Relaxed structures from a DFT study of interstitial O in amorphous Ga-Zn oxide (Ga:Zn = 1:5)

They can include metastable forms and reference structures, such as a clean host or a free molecule. Learned potentials proposed many of the starting structures, and made any amorphous part.

A periodic cell (Ga12O79Zn60), relaxed in r2SCAN:
151
Lattice="12.4306 0 0 0 12.4306 0 0 0 12.4306" pbc="T T T"
O 6.293 6.392 0.078
O 4.776 3.138 0.257
Zn 4.995 5.097 0.705
Ga 7.632 7.475 0.704
Zn 5.933 1.67 0.845
O 9.186 6.521 0.787
O 5.487 10.317 0.784
Zn 0.412 1.513 0.944
Ga 3.92 11.279 0.929
Zn 3.244 2.21 1.018
Zn 10.136 2.97 1.103
Zn 0.483 7.103 1.108
O 0.811 9.042 1.155
Zn 10.124 11.957 1.354
O 4.386 0.566 1.469
O 9.886 9.954 1.635
O 11.905 0.099 1.884
O 3.779 7.854 1.962
O 1.682 2.616 2.055
Zn 5.333 8.934 2.145
O 11.259 4.201 2.221
Zn 10.347 5.964 2.222
Zn 11.62 9.374 2.2
O 7.254 8.394 2.264
O 8.46 12.109 2.317
Zn 0.748 4.277 2.475
O 1.678 5.975 2.523
Zn 2.268 9.043 2.485
O 3.031 10.81 2.465
O 4.675 4.961 2.551
O 11.607 7.382 2.628
O 6.369 1.832 2.803
O 9.147 2.661 2.823
Ga 3.516 6.342 2.936
Zn 8.173 10.232 2.863
Zn 5.452 0.055 3.087
Ga 8.099 1.199 3.212
Zn 5.503 3.472 3.496
Ga 12.262 12.348 3.67
O 9.105 6.012 3.756
Zn 7.978 7.541 3.849
O 6.368 10.803 3.806
O 12.018 10.489 3.937
Zn 2.096 2.302 3.977
Zn 11.092 2.885 4.014
Zn 8.584 4.149 3.967
Zn 0.487 6.92 3.96
O 5.266 9.791 3.97
O 1.539 0.455 4.255
O 1.748 8.328 4.293
Zn 3.213 11.453 4.25
O 0.591 3.536 4.424
O 10.971 0.96 4.488
O 3.819 3.126 4.54
O 4.054 6.646 4.713
O 8.776 9.205 4.704
Zn 10.505 9.752 4.818
O 4.758 0.209 4.92
O 6.875 3.98 4.86
O 7.899 0.58 4.977
O 10.129 3.976 5.346
Zn 5.275 8.287 5.271
Zn 10.231 5.915 5.359
Zn 3.982 4.809 5.496
O 6.924 7.296 5.505
Zn 0.886 9.627 5.461
O 12.2 6.171 5.637
Zn 9.682 0.56 5.841
Ga 6.381 0.039 5.895
Zn 4.408 1.922 5.911
O 2.379 10.828 5.87
Ga 0.691 4.523 5.961
Zn 2.629 7.286 5.959
Zn 6.623 5.519 6.094
Zn 1.635 0.17 6.256
O 2.307 5.271 6.397
O 11.551 9.443 6.443
Zn 7.668 2.976 6.454
Zn 8.342 8.267 6.526
O 2.845 1.533 6.941
O 6.134 1.765 6.852
O 9.786 7.002 6.912
O 9.258 2.033 7.042
O 4.449 8.394 7.004
O 12.372 0.114 7.1
Zn 11.716 7.62 7.116
Zn 10.525 3.462 7.216
O 1.589 8.373 7.165
O 4.962 4.88 7.252
Zn 3.106 9.775 7.31
O 6.341 11.315 7.278
O 0.138 3.512 7.421
Zn 11.308 11.063 7.39
O 7.857 4.757 7.472
O 9.497 11.664 7.574
Zn 0.063 1.623 8.238
Zn 3.252 4.923 8.188
Zn 7.922 10.747 8.242
O 7.649 8.834 8.275
Zn 9.375 5.716 8.36
Zn 5.659 8.23 8.436
Zn 9.527 0.951 8.615
Ga 3.266 1.506 8.685
Zn 6.369 4.975 8.718
Zn 6.315 1.847 8.807
Zn 0.087 4.957 8.932
O 12.018 6.985 8.932
O 3.516 10.728 8.906
Zn 5.274 11.526 8.914
O 10.565 4.326 8.98
Zn 1.485 7.723 8.966
O 1.969 5.845 9.199
O 4.77 0.883 9.43
O 1.598 1.145 9.456
O 3.186 3.256 9.52
O 6.337 6.724 9.504
O 11.089 1.447 9.592
O 7.981 1.248 9.685
O 6.286 3.507 9.971
Zn 7.963 7.847 9.951
O 9.503 6.657 10.182
O 6.894 11.126 10.168
O 1.805 8.749 10.55
O 4.904 8.781 10.452
Ga 3.313 9.747 10.452
Ga 1.676 2.681 10.574
Ga 11.298 7.276 10.607
Zn 10.954 3.152 10.657
O 0.438 3.949 10.653
Zn 4.559 3.723 10.842
Zn 7.766 2.803 11.04
Zn 5.068 6.906 11.041
Zn 1.806 12.308 11.041
Zn 1.825 5.746 11.137
Ga 7.882 12.411 11.088
Zn 11.151 0.257 11.179
O 11.091 8.946 11.219
O 0.156 11.494 11.314
O 3.751 5.51 11.524
Zn 6.228 9.852 11.522
Zn 9.154 5.492 11.652
O 7.873 8.735 11.733
Zn 0.444 9.661 11.725
O 3.164 11.111 11.708
O 9.479 11.707 11.729
O 9.298 3.664 11.787
O 0.119 6.456 11.783
O 1.988 1.623 12.04
Zn 9.599 9.706 12.12
O 7.41 1.298 12.255
O 11.255 1.929 12.337

A periodic cell (Ga12O79Zn60), relaxed in HSE06:
151
Lattice="12.4306 0 0 0 12.4306 0 0 0 12.4306" pbc="T T T"
O 6.297 6.386 0.084
O 4.771 3.136 0.263
Zn 4.986 5.098 0.709
Ga 7.634 7.47 0.701
O 9.176 6.509 0.783
O 5.483 10.312 0.779
Zn 0.409 1.506 0.949
Zn 5.929 1.673 0.853
Ga 3.924 11.273 0.928
Zn 3.242 2.187 1.013
Zn 10.136 2.982 1.094
Zn 0.484 7.118 1.099
O 0.812 9.051 1.15
Zn 10.117 11.951 1.362
O 4.391 0.555 1.47
O 9.891 9.955 1.629
O 11.9 0.099 1.897
O 3.777 7.848 1.964
O 1.684 2.614 2.053
Zn 5.333 8.93 2.138
O 11.256 4.204 2.216
Zn 10.346 5.971 2.218
Zn 11.627 9.382 2.205
O 7.256 8.381 2.256
O 8.461 12.111 2.333
Zn 0.746 4.272 2.471
O 1.678 5.972 2.518
Zn 2.273 9.045 2.481
O 3.049 10.807 2.47
O 4.669 4.965 2.554
O 11.609 7.385 2.614
O 6.371 1.827 2.804
O 9.144 2.659 2.819
Ga 3.511 6.342 2.937
Zn 8.176 10.226 2.866
Zn 5.468 0.043 3.089
Ga 8.099 1.201 3.215
Zn 5.502 3.473 3.501
Ga 12.257 12.344 3.678
O 9.11 6.014 3.751
Zn 7.982 7.544 3.848
O 6.359 10.777 3.796
Zn 0.485 6.92 3.943
O 12.012 10.49 3.944
Zn 2.089 2.308 3.973
Zn 11.09 2.885 4.016
Zn 8.589 4.155 3.956
O 5.298 9.781 3.959
O 1.532 0.458 4.261
O 1.739 8.326 4.291
Zn 3.194 11.472 4.251
O 0.589 3.542 4.422
O 10.975 0.959 4.497
O 3.821 3.126 4.546
O 4.044 6.644 4.71
O 8.788 9.203 4.701
Zn 10.516 9.745 4.848
O 4.77 0.204 4.918
O 6.882 3.985 4.852
O 7.893 0.586 4.978
O 10.126 3.976 5.345
Zn 5.278 8.283 5.275
Zn 10.232 5.911 5.353
Zn 3.967 4.812 5.498
O 6.926 7.292 5.5
Zn 0.895 9.623 5.474
O 12.2 6.172 5.627
Zn 9.674 0.568 5.843
Ga 6.383 0.061 5.908
Zn 4.401 1.91 5.907
O 2.38 10.833 5.873
Ga 0.682 4.526 5.956
Zn 2.621 7.286 5.952
Zn 6.626 5.515 6.091
Zn 1.631 0.169 6.263
O 2.293 5.27 6.395
Zn 7.667 2.986 6.453
Zn 8.338 8.259 6.522
O 11.56 9.448 6.465
O 2.848 1.529 6.949
O 6.133 1.778 6.854
O 9.783 6.996 6.904
O 9.256 2.037 7.043
O 4.466 8.406 7.006
O 12.376 0.105 7.115
Zn 11.701 7.615 7.115
Zn 10.527 3.46 7.213
O 4.954 4.892 7.249
O 1.607 8.382 7.166
Zn 3.119 9.78 7.308
O 6.348 11.344 7.289
O 0.135 3.513 7.411
Zn 11.316 11.058 7.435
O 7.852 4.761 7.476
O 9.505 11.661 7.582
Zn 0.065 1.616 8.245
Zn 3.235 4.911 8.18
Zn 7.919 10.752 8.246
O 7.657 8.839 8.272
Zn 9.376 5.718 8.36
Zn 5.664 8.236 8.445
Zn 9.52 0.954 8.611
Ga 3.262 1.514 8.689
Zn 6.36 4.977 8.713
Zn 6.311 1.85 8.814
Zn 0.084 4.954 8.934
O 12.015 6.989 8.927
O 3.529 10.719 8.914
Zn 5.275 11.536 8.925
O 10.568 4.331 8.972
Zn 1.479 7.723 8.959
O 1.964 5.846 9.194
O 4.763 0.892 9.426
O 1.603 1.15 9.459
O 3.181 3.254 9.529
O 6.342 6.725 9.504
O 11.082 1.448 9.588
O 7.978 1.241 9.687
Zn 7.967 7.849 9.949
O 6.285 3.513 9.971
O 9.509 6.658 10.181
O 6.894 11.13 10.18
O 1.81 8.755 10.538
O 4.902 8.777 10.459
Ga 3.317 9.745 10.456
Ga 1.675 2.675 10.577
Ga 11.3 7.28 10.6
Zn 10.957 3.148 10.655
O 0.443 3.943 10.651
Zn 4.561 3.717 10.849
Zn 7.763 2.793 11.038
Zn 5.081 6.901 11.046
Zn 1.808 12.306 11.044
Zn 1.828 5.746 11.125
Ga 7.882 12.412 11.09
Zn 11.151 0.261 11.178
O 11.089 8.949 11.202
O 0.156 11.498 11.301
O 3.756 5.507 11.521
Zn 6.231 9.845 11.522
Zn 9.152 5.492 11.648
O 7.876 8.729 11.734
Zn 0.444 9.663 11.711
O 3.164 11.104 11.712
O 9.476 11.713 11.728
O 9.297 3.664 11.773
O 0.119 6.463 11.774
O 1.982 1.621 12.038
Zn 9.604 9.709 12.117
O 7.392 1.293 12.246
O 11.256 1.927 12.341

A periodic cell (Ga12O79Zn60, charge -1, net moment 1 μB), relaxed in r2SCAN:
151
Lattice="12.4306 0 0 0 12.4306 0 0 0 12.4306" pbc="T T T"
O 6.351 6.349 0.037
O 4.727 3.167 0.191
Zn 5.826 1.648 0.746
Zn 4.994 5.116 0.659
Ga 7.635 7.494 0.68
O 9.192 6.542 0.769
Zn 0.363 1.517 0.916
Zn 3.14 2.359 0.916
O 5.508 10.365 0.923
Ga 3.916 11.271 1.009
Zn 10.068 2.953 1.067
Zn 0.486 7.159 1.092
O 0.832 9.089 1.18
Zn 10.103 11.97 1.348
O 4.196 0.665 1.392
O 9.971 9.946 1.552
O 11.914 0.053 1.82
O 1.611 2.68 2.003
O 3.818 7.894 1.97
O 11.201 4.183 2.236
Zn 10.335 5.987 2.208
O 7.284 8.403 2.248
Zn 11.659 9.412 2.297
Zn 0.704 4.344 2.43
Zn 5.35 9.044 2.366
O 8.433 12.002 2.388
O 4.624 4.98 2.492
O 1.661 6.016 2.477
Zn 2.299 9.08 2.496
O 11.607 7.387 2.606
O 3.129 10.826 2.599
O 6.223 1.896 2.709
O 8.966 2.64 2.656
Zn 8.413 10.076 2.792
Ga 3.494 6.381 2.91
Ga 7.928 1.169 3.072
Zn 4.751 0.675 3.203
Zn 5.527 3.593 3.458
Ga 12.26 12.37 3.622
O 9.098 5.954 3.739
Zn 7.934 7.465 3.824
Zn 2.031 2.326 3.93
Zn 8.571 4.091 3.867
Zn 11.124 2.968 3.964
Zn 0.458 6.937 3.963
O 11.935 10.539 3.981
O 1.47 0.535 4.216
O 5.315 9.627 4.198
O 10.978 1.082 4.315
O 1.734 8.327 4.294
O 0.601 3.624 4.386
O 3.845 3.021 4.484
Zn 3.824 10.782 4.473
O 8.784 9.118 4.577
O 3.989 6.537 4.712
O 6.887 3.956 4.824
O 7.846 0.847 4.911
O 4.896 0.126 4.969
Zn 10.393 9.956 5.07
Zn 5.225 8.134 5.321
O 10.05 3.898 5.361
Zn 10.192 5.85 5.368
Zn 0.88 9.665 5.445
Zn 3.942 4.721 5.48
O 6.921 7.183 5.494
Zn 9.718 0.604 5.629
O 12.168 6.149 5.63
O 2.484 10.753 5.851
Ga 6.499 0.186 5.969
Zn 4.424 1.921 5.96
Ga 0.673 4.522 5.968
Zn 2.612 7.25 5.966
Zn 1.697 0.089 6.105
Zn 6.617 5.424 6.106
O 9.504 11.243 6.35
Zn 7.79 2.931 6.388
O 2.3 5.22 6.411
Zn 8.312 8.202 6.456
O 11.645 9.428 6.497
O 2.859 1.469 6.916
O 6.156 1.86 6.88
O 9.773 6.98 6.893
O -0.001 0.026 7.011
O 9.325 1.868 7.073
Zn 11.71 7.618 7.109
O 4.429 8.295 7.078
Zn 10.534 3.37 7.238
O 4.959 4.817 7.236
O 1.621 8.334 7.186
O 0.134 3.472 7.398
Zn 3.1 9.717 7.374
O 6.541 11.466 7.351
O 7.879 4.68 7.473
Zn 11.268 11.062 7.5
Zn 8.22 10.711 7.879
Zn 0.096 1.514 8.157
Zn 3.255 4.903 8.182
O 7.657 8.863 8.199
Zn 9.37 5.707 8.348
Zn 5.691 8.265 8.456
Zn 9.559 0.889 8.701
Ga 3.279 1.443 8.662
Zn 6.386 4.98 8.704
Zn 6.34 1.876 8.832
O 9.819 11.372 8.751
Zn 0.085 4.946 8.905
O 12.026 6.964 8.921
O 3.637 10.704 8.918
O 10.564 4.324 8.951
Zn 1.496 7.714 8.987
Zn 5.414 11.511 8.988
O 1.973 5.828 9.19
O 4.799 0.883 9.407
O 1.617 1.08 9.427
O 3.159 3.221 9.471
O 6.39 6.734 9.483
O 11.172 1.503 9.572
O 7.995 1.291 9.734
Zn 7.994 7.932 9.906
O 6.278 3.538 9.987
O 9.501 6.684 10.152
O 6.765 11.19 10.393
Ga 1.625 2.649 10.489
O 1.829 8.782 10.543
O 4.941 8.778 10.517
Ga 3.36 9.755 10.477
Zn 10.949 3.173 10.643
O 0.444 3.966 10.639
Ga 11.303 7.273 10.591
Zn 4.519 3.75 10.777
Zn 5.112 6.901 11.018
Ga 7.871 0.003 11.128
Zn 11.155 0.254 11.129
Zn 7.747 2.827 11.074
Zn 1.815 5.725 11.124
Zn 1.832 12.296 11.075
O 11.125 8.942 11.202
O 0.167 11.503 11.307
O 3.757 5.532 11.485
Zn 9.103 5.533 11.623
O 7.888 8.753 11.718
Zn 0.457 9.674 11.735
Zn 6.208 9.864 11.664
O 9.294 3.708 11.752
O 0.129 6.469 11.779
O 3.182 11.095 11.764
O 9.482 11.758 11.777
O 1.916 1.644 11.994
Zn 9.627 9.743 12.044
O 7.418 1.332 12.322
O 11.21 1.94 12.312

A periodic cell (Ga12O79Zn60, charge -1, net moment 1 μB), relaxed in HSE06:
151
Lattice="12.4306 0 0 0 12.4306 0 0 0 12.4306" pbc="T T T"
O 6.351 6.348 0.049
O 4.724 3.166 0.198
Zn 5.833 1.66 0.749
Zn 4.985 5.117 0.665
Ga 7.63 7.494 0.686
O 9.177 6.534 0.771
Zn 0.361 1.512 0.919
Zn 3.143 2.329 0.914
O 5.507 10.361 0.917
Ga 3.922 11.267 1.002
Zn 10.067 2.97 1.06
Zn 0.485 7.172 1.084
O 0.827 9.096 1.176
Zn 10.098 11.964 1.347
O 4.212 0.654 1.389
O 9.97 9.947 1.551
O 11.908 0.054 1.828
O 1.617 2.678 1.999
O 3.815 7.889 1.97
O 11.203 4.189 2.23
Zn 10.332 5.994 2.206
O 7.283 8.403 2.247
Zn 11.658 9.418 2.302
Zn 0.708 4.338 2.422
Zn 5.346 9.046 2.365
O 8.432 12.007 2.388
O 4.626 4.989 2.499
O 1.663 6.013 2.469
Zn 2.302 9.083 2.484
O 11.608 7.389 2.594
O 3.143 10.823 2.592
O 6.235 1.897 2.708
O 8.966 2.643 2.655
Zn 8.417 10.078 2.795
Ga 3.489 6.383 2.911
Ga 7.94 1.172 3.077
Zn 4.79 0.66 3.192
Zn 5.526 3.592 3.461
Ga 12.255 12.371 3.624
O 9.098 5.963 3.734
Zn 7.941 7.48 3.829
Zn 2.026 2.328 3.926
Zn 8.579 4.099 3.868
Zn 0.462 6.939 3.943
Zn 11.13 2.972 3.963
O 11.925 10.545 3.986
O 1.461 0.54 4.217
O 5.305 9.615 4.198
O 10.981 1.085 4.316
O 1.731 8.328 4.288
O 0.606 3.632 4.382
O 3.848 3.025 4.488
Zn 3.825 10.778 4.472
O 8.791 9.13 4.583
O 3.976 6.535 4.709
O 6.893 3.959 4.819
O 7.847 0.821 4.905
O 4.91 0.122 4.962
Zn 10.393 9.971 5.101
Zn 5.224 8.126 5.323
O 10.061 3.911 5.35
Zn 10.199 5.859 5.354
Zn 0.886 9.664 5.44
Zn 3.927 4.725 5.483
O 6.921 7.182 5.491
Zn 9.718 0.623 5.632
O 12.174 6.154 5.617
Zn 4.425 1.904 5.946
O 2.486 10.755 5.851
Ga 6.503 0.187 5.972
Ga 0.667 4.528 5.96
Zn 2.604 7.253 5.966
Zn 1.705 0.094 6.102
Zn 6.619 5.424 6.101
Zn 7.777 2.944 6.396
O 2.289 5.222 6.412
O 9.509 11.269 6.412
Zn 8.312 8.19 6.454
O 11.654 9.425 6.501
O 2.87 1.471 6.921
O 6.157 1.857 6.876
O 9.777 6.975 6.887
O 0.016 0.035 7.022
O 9.316 1.892 7.065
Zn 11.707 7.613 7.104
O 4.43 8.296 7.077
Zn 10.533 3.382 7.226
O 4.952 4.827 7.232
O 1.625 8.342 7.189
O 0.13 3.481 7.387
Zn 3.104 9.72 7.372
O 6.526 11.478 7.355
O 7.873 4.693 7.477
Zn 11.318 11.052 7.507
Zn 8.182 10.693 7.893
Zn 0.1 1.52 8.165
Zn 3.237 4.893 8.176
O 7.651 8.845 8.199
Zn 9.375 5.711 8.348
Zn 5.683 8.249 8.46
Zn 9.556 0.912 8.687
Ga 3.276 1.457 8.663
Zn 6.376 4.976 8.699
O 9.819 11.369 8.712
Zn 6.335 1.87 8.833
O 10.567 4.327 8.943
Zn 0.081 4.944 8.907
O 12.02 6.966 8.919
O 3.638 10.691 8.927
Zn 1.486 7.713 8.983
Zn 5.401 11.519 8.997
O 1.968 5.831 9.188
O 4.789 0.89 9.404
O 1.623 1.092 9.429
O 3.16 3.224 9.48
O 6.381 6.726 9.49
O 11.166 1.5 9.569
O 7.991 1.276 9.727
Zn 7.985 7.917 9.913
O 6.279 3.535 9.981
O 9.503 6.681 10.156
O 6.766 11.189 10.393
Ga 1.631 2.648 10.495
O 1.828 8.784 10.535
O 4.933 8.771 10.527
Ga 3.358 9.748 10.482
Zn 10.955 3.17 10.64
O 0.452 3.961 10.637
Ga 11.303 7.276 10.585
Zn 4.526 3.745 10.786
Zn 5.115 6.899 11.033
Ga 7.871 -0.001 11.124
Zn 11.158 0.261 11.134
Zn 7.753 2.813 11.061
Zn 1.813 5.724 11.116
Zn 1.834 12.293 11.073
O 11.119 8.943 11.188
O 0.168 11.507 11.294
O 3.757 5.526 11.486
Zn 9.096 5.533 11.627
O 9.292 3.709 11.737
O 7.886 8.746 11.722
Zn 0.453 9.677 11.723
Zn 6.209 9.859 11.658
O 0.123 6.472 11.772
O 3.181 11.088 11.765
O 9.481 11.757 11.764
O 1.916 1.641 11.991
Zn 9.627 9.739 12.047
O 7.408 1.325 12.304
O 11.213 1.943 12.317

A periodic cell (Ga12O79Zn60, charge -2), relaxed in r2SCAN:
151
Lattice="12.4306 0 0 0 12.4306 0 0 0 12.4306" pbc="T T T"
O 6.34 6.336 0.038
O 4.697 3.154 0.187
Zn 5.803 1.637 0.735
Zn 4.976 5.104 0.65
Ga 7.619 7.482 0.686
O 9.189 6.549 0.765
Zn 0.321 1.488 0.862
Zn 3.112 2.338 0.917
O 5.49 10.37 0.928
Ga 3.892 11.265 1.012
Zn 10.053 3.007 1.112
Zn 0.483 7.151 1.107
O 0.855 9.075 1.19
Zn 10.147 12.019 1.266
O 4.179 0.656 1.402
O 9.998 9.959 1.568
O 11.972 12.419 1.797
O 1.591 2.676 1.997
O 3.827 7.889 1.983
Zn 10.321 6.029 2.225
O 7.281 8.413 2.241
O 11.194 4.242 2.287
Zn 11.687 9.446 2.311
Zn 0.7 4.341 2.423
Zn 5.358 9.05 2.372
O 8.483 12.03 2.378
O 4.627 4.976 2.49
O 1.665 6.016 2.488
Zn 2.308 9.069 2.518
O 11.613 7.409 2.614
O 3.124 10.819 2.611
O 6.211 1.895 2.694
O 8.926 2.689 2.665
Zn 8.468 10.104 2.813
Ga 3.499 6.375 2.919
Ga 7.933 1.184 3.053
Zn 4.764 0.66 3.208
Zn 5.53 3.588 3.458
Ga 12.281 12.381 3.603
O 9.085 5.978 3.753
Zn 7.92 7.487 3.831
Zn 2.034 2.334 3.921
Zn 8.571 4.117 3.897
Zn 11.14 3.003 3.975
Zn 0.453 6.942 3.972
O 11.962 10.552 3.992
O 1.493 0.539 4.212
O 5.306 9.622 4.205
O 10.999 1.115 4.267
O 1.734 8.328 4.313
O 0.623 3.64 4.396
O 3.853 3.019 4.49
Zn 3.822 10.783 4.485
O 8.804 9.102 4.558
O 3.996 6.532 4.721
O 6.87 3.982 4.833
O 7.833 0.898 4.893
O 4.926 0.108 4.975
Zn 10.382 10.032 5.083
Zn 5.227 8.137 5.336
O 10.068 3.935 5.365
Zn 10.19 5.886 5.375
Zn 3.952 4.713 5.495
O 6.929 7.208 5.522
Zn 0.864 9.678 5.459
Zn 9.731 0.602 5.573
O 12.17 6.166 5.644
Zn 4.428 1.893 5.95
O 2.485 10.752 5.86
Ga 6.541 0.178 5.98
Ga 0.669 4.536 5.979
Zn 2.603 7.248 5.96
Zn 1.685 0.088 6.102
Zn 6.626 5.449 6.124
O 9.513 11.282 6.316
Zn 7.769 2.929 6.371
O 2.305 5.223 6.414
Zn 8.337 8.268 6.448
O 11.642 9.442 6.512
O 2.865 1.458 6.912
O 6.15 1.855 6.883
O 9.761 6.989 6.913
O 12.421 0.035 6.989
O 9.312 1.892 7.026
Zn 11.685 7.644 7.13
O 4.458 8.319 7.097
Zn 10.517 3.383 7.245
O 1.641 8.33 7.199
O 4.956 4.827 7.252
O 0.124 3.482 7.402
Zn 3.103 9.716 7.383
O 6.624 11.489 7.384
O 7.874 4.678 7.479
Zn 11.196 11.101 7.502
Zn 8.362 10.779 7.927
Zn 0.075 1.517 8.139
Zn 3.246 4.889 8.188
O 7.706 8.916 8.211
Zn 9.373 5.695 8.356
Zn 5.746 8.307 8.45
Zn 9.53 0.911 8.636
Ga 3.275 1.421 8.66
Zn 6.388 4.988 8.715
Zn 6.335 1.872 8.833
Zn 0.047 4.919 8.937
O 12.023 6.958 8.93
O 3.652 10.706 8.923
O 10.545 4.296 8.98
Zn 1.502 7.686 8.986
O 9.929 11.414 8.969
Zn 5.441 11.504 8.972
O 1.953 5.798 9.194
O 4.799 0.871 9.403
O 1.609 1.059 9.413
O 3.148 3.2 9.469
O 6.412 6.753 9.474
O 11.173 1.459 9.561
O 7.99 1.292 9.731
Zn 8.023 7.958 9.897
O 6.262 3.538 9.985
O 9.505 6.688 10.155
O 6.749 11.19 10.408
Ga 1.607 2.622 10.48
O 1.858 8.744 10.543
O 4.95 8.779 10.529
Ga 3.368 9.752 10.478
Ga 11.303 7.263 10.601
Zn 11.007 12.131 10.573
Zn 10.943 3.046 10.718
O 0.441 3.945 10.659
Zn 4.504 3.736 10.772
Zn 5.123 6.899 11.004
Zn 7.736 2.817 11.077
Zn 1.808 5.697 11.126
Zn 1.786 12.279 11.067
Ga 7.879 12.425 11.12
O 11.121 8.922 11.24
O 0.157 11.419 11.251
O 3.759 5.529 11.472
Zn 9.097 5.531 11.616
O 7.875 8.74 11.724
Zn 0.487 9.617 11.745
Zn 6.209 9.866 11.678
O 9.25 3.716 11.763
O 0.135 6.463 11.789
O 3.147 11.081 11.773
O 9.454 11.712 11.801
O 1.907 1.614 11.985
Zn 9.608 9.701 12.094
O 7.39 1.314 12.311
O 11.166 2.002 12.403

A periodic cell (Ga12O79Zn60, charge -2), relaxed in HSE06:
151
Lattice="12.4306 0 0 0 12.4306 0 0 0 12.4306" pbc="T T T"
O 6.338 6.335 0.049
O 4.691 3.154 0.193
Zn 5.809 1.65 0.738
Zn 4.963 5.107 0.655
Ga 7.613 7.481 0.691
O 9.172 6.542 0.77
Zn 0.317 1.488 0.869
Zn 3.114 2.305 0.915
O 5.488 10.364 0.928
Ga 3.898 11.261 1.008
Zn 10.05 3.033 1.105
Zn 0.485 7.16 1.1
O 0.853 9.08 1.186
Zn 10.137 12.011 1.272
O 4.196 0.644 1.4
O 9.992 9.96 1.569
O 11.962 12.423 1.804
O 1.598 2.674 1.997
O 3.819 7.883 1.986
Zn 10.317 6.038 2.226
O 7.275 8.408 2.241
O 11.192 4.25 2.29
Zn 11.686 9.45 2.308
Zn 0.7 4.333 2.422
Zn 5.35 9.047 2.374
O 8.477 12.035 2.387
O 4.624 4.984 2.495
O 1.663 6.011 2.483
Zn 2.308 9.072 2.511
O 11.613 7.412 2.601
O 3.137 10.817 2.607
O 6.222 1.896 2.694
O 8.927 2.692 2.665
Zn 8.462 10.102 2.811
Ga 3.491 6.375 2.922
Ga 7.943 1.191 3.06
Zn 4.804 0.642 3.198
Zn 5.524 3.587 3.46
Ga 12.274 12.379 3.606
O 9.085 5.984 3.751
Zn 7.922 7.495 3.835
Zn 2.027 2.334 3.92
Zn 8.573 4.124 3.893
Zn 11.138 3.002 3.978
Zn 0.451 6.944 3.956
O 11.96 10.553 3.991
O 1.479 0.543 4.216
O 5.298 9.609 4.207
O 10.997 1.113 4.268
O 1.727 8.326 4.31
O 0.62 3.642 4.395
O 3.854 3.021 4.496
Zn 3.824 10.777 4.486
O 8.809 9.106 4.558
O 3.983 6.53 4.72
O 6.873 3.985 4.827
O 7.833 0.894 4.893
O 4.943 0.101 4.971
Zn 10.387 10.031 5.092
Zn 5.225 8.126 5.341
O 10.064 3.936 5.363
Zn 10.193 5.883 5.367
Zn 3.937 4.716 5.499
O 6.928 7.203 5.519
Zn 0.87 9.672 5.467
Zn 9.727 0.605 5.579
O 12.171 6.165 5.632
Zn 4.428 1.874 5.938
O 2.488 10.754 5.863
Ga 6.547 0.185 5.986
Ga 0.661 4.538 5.973
Zn 2.589 7.247 5.956
Zn 1.685 0.088 6.103
Zn 6.628 5.443 6.12
O 9.521 11.282 6.319
Zn 7.768 2.934 6.374
O 2.291 5.222 6.412
Zn 8.331 8.254 6.449
O 11.645 9.437 6.517
O 2.873 1.456 6.916
O 6.151 1.857 6.88
O 9.759 6.981 6.908
O 12.429 0.034 7.001
O 9.313 1.895 7.029
Zn 11.67 7.639 7.129
O 4.468 8.324 7.101
Zn 10.519 3.383 7.242
O 4.948 4.839 7.249
O 1.652 8.34 7.201
O 0.122 3.485 7.392
Zn 3.114 9.719 7.382
O 6.633 11.506 7.391
O 7.869 4.682 7.483
Zn 11.201 11.1 7.502
Zn 8.366 10.777 7.924
Zn 0.081 1.512 8.148
Zn 3.228 4.878 8.181
O 7.711 8.914 8.21
Zn 9.373 5.696 8.358
Zn 5.748 8.302 8.457
Zn 9.532 0.92 8.643
Ga 3.275 1.432 8.659
Zn 6.378 4.987 8.709
Zn 6.334 1.873 8.834
Zn 0.046 4.917 8.936
O 12.019 6.963 8.929
O 3.666 10.694 8.931
O 10.55 4.302 8.97
Zn 1.493 7.688 8.98
O 9.93 11.421 8.964
Zn 5.445 11.514 8.981
O 1.949 5.803 9.188
O 4.794 0.879 9.394
O 1.619 1.067 9.415
O 3.148 3.201 9.475
O 6.414 6.75 9.478
O 11.174 1.463 9.564
O 7.987 1.286 9.731
Zn 8.023 7.955 9.901
O 6.262 3.541 9.982
O 9.509 6.689 10.158
O 6.743 11.2 10.426
Ga 1.613 2.617 10.485
O 1.864 8.747 10.534
O 4.948 8.774 10.539
Ga 3.373 9.748 10.481
Ga 11.306 7.267 10.597
Zn 11.006 12.124 10.567
Zn 10.953 3.047 10.724
O 0.456 3.943 10.655
Zn 4.509 3.731 10.779
Zn 5.131 6.896 11.013
Zn 7.739 2.81 11.069
Zn 1.806 5.693 11.114
Zn 1.79 12.275 11.066
Ga 7.881 12.427 11.122
O 11.119 8.92 11.236
O 0.162 11.416 11.232
O 3.762 5.525 11.469
Zn 9.091 5.537 11.62
O 9.247 3.723 11.749
O 7.875 8.734 11.73
Zn 0.489 9.615 11.732
Zn 6.21 9.863 11.678
O 0.133 6.467 11.783
O 3.149 11.074 11.775
O 9.453 11.714 11.8
O 1.904 1.609 11.982
Zn 9.61 9.7 12.097
O 7.385 1.315 12.302
O 11.175 2.027 12.413
